Relaxed crystal structures

TlBaBr3 (R-3), relaxed in r2SCAN+rVV10:
{"group": "R-3", "cell": {"a": 8.452, "c": 19.588}, "sites": [["Tl", "6c", 0, 0, 0.1282], ["Ba", "6c", 0, 0, 0.3554], ["Br", "18f", 0.0262, 0.2947, 0.2445]]}

CsPdBr3 (Fmmm), relaxed in r2SCAN+rVV10:
{"group": "Fmmm", "cell": {"a": 21.31, "b": 8.034, "c": 9.437}, "sites": [["Cs", "8d", 0.25, 0, 0.25], ["Pd", "8g", 0.0828, 0, 0], ["Br", "8h", 0, 0.2085, 0], ["Br", "16o", 0.16, 0.228, 0]]}

CsPdBr3 (Immm), relaxed in r2SCAN+rVV10:
{"group": "Immm", "cell": {"a": 11.009, "b": 9.942, "c": 6.598}, "sites": [["Cs", "4f", 0.1908, 0.5, 0], ["Pd", "4e", 0.1644, 0, 0], ["Br", "4g", 0, 0.169, 0], ["Br", "8n", 0.3228, 0.1696, 0]]}

CsPdBr3 (C2/m), relaxed in r2SCAN+rVV10:
{"group": "C2/m", "cell": {"a": 10.757, "b": 10.293, "c": 6.945, "beta": 105.99}, "sites": [["Cs", "4i", 0.1613, 0, 0.2562], ["Pd", "4i", 0.3331, 0, 0.8533], ["Br", "4g", 0, 0.339, 0], ["Br", "8j", 0.1745, 0.167, 0.7182]]}

CsPdBr3 (C2/m), relaxed in r2SCAN+rVV10:
{"group": "C2/m", "cell": {"a": 7.317, "b": 10.667, "c": 9.023, "beta": 94.22}, "sites": [["Cs", "4i", 0.1995, 0, 0.2986], ["Pd", "4i", 0.3575, 0, 0.8301], ["Br", "4g", 0, 0.3405, 0], ["Br", "8j", 0.2329, 0.1606, 0.6628]]}

CsPtBr3 (C2/m), relaxed in r2SCAN+rVV10:
{"group": "C2/m", "cell": {"a": 7.392, "b": 10.691, "c": 8.932, "beta": 94.15}, "sites": [["Cs", "4i", 0.195, 0, 0.2906], ["Pt", "4i", 0.3558, 0, 0.8287], ["Br", "4g", 0, 0.3427, 0], ["Br", "8j", 0.2289, 0.1606, 0.6621]]}

RbPtBr3 (C2/m), relaxed in r2SCAN+rVV10:
{"group": "C2/m", "cell": {"a": 7.053, "b": 10.497, "c": 8.919, "beta": 92.31}, "sites": [["Rb", "4i", 0.2011, 0, 0.3094], ["Pt", "4i", 0.354, 0, 0.8293], ["Br", "4g", 0, 0.3408, 0], ["Br", "8j", 0.2241, 0.1624, 0.6626]]}

CsRuBr3 (P63/mmc), relaxed in r2SCAN:
{"group": "P6_3/mmc", "cell": {"a": 7.482, "c": 6.452}, "sites": [["Cs", "2d", "1/3", "2/3", 0.75], ["Ru", "2a", 0, 0, 0], ["Br", "6h", 0.1533, 0.3066, 0.25]]}

NaRuBr3 (R-3), relaxed in r2SCAN+rVV10:
{"group": "R-3", "cell": {"a": 6.649, "c": 19.032}, "sites": [["Na", "6c", 0, 0, 0.1537], ["Ru", "6c", 0, 0, 0.3345], ["Br", "18f", 0.0242, 0.3305, 0.2606]]}
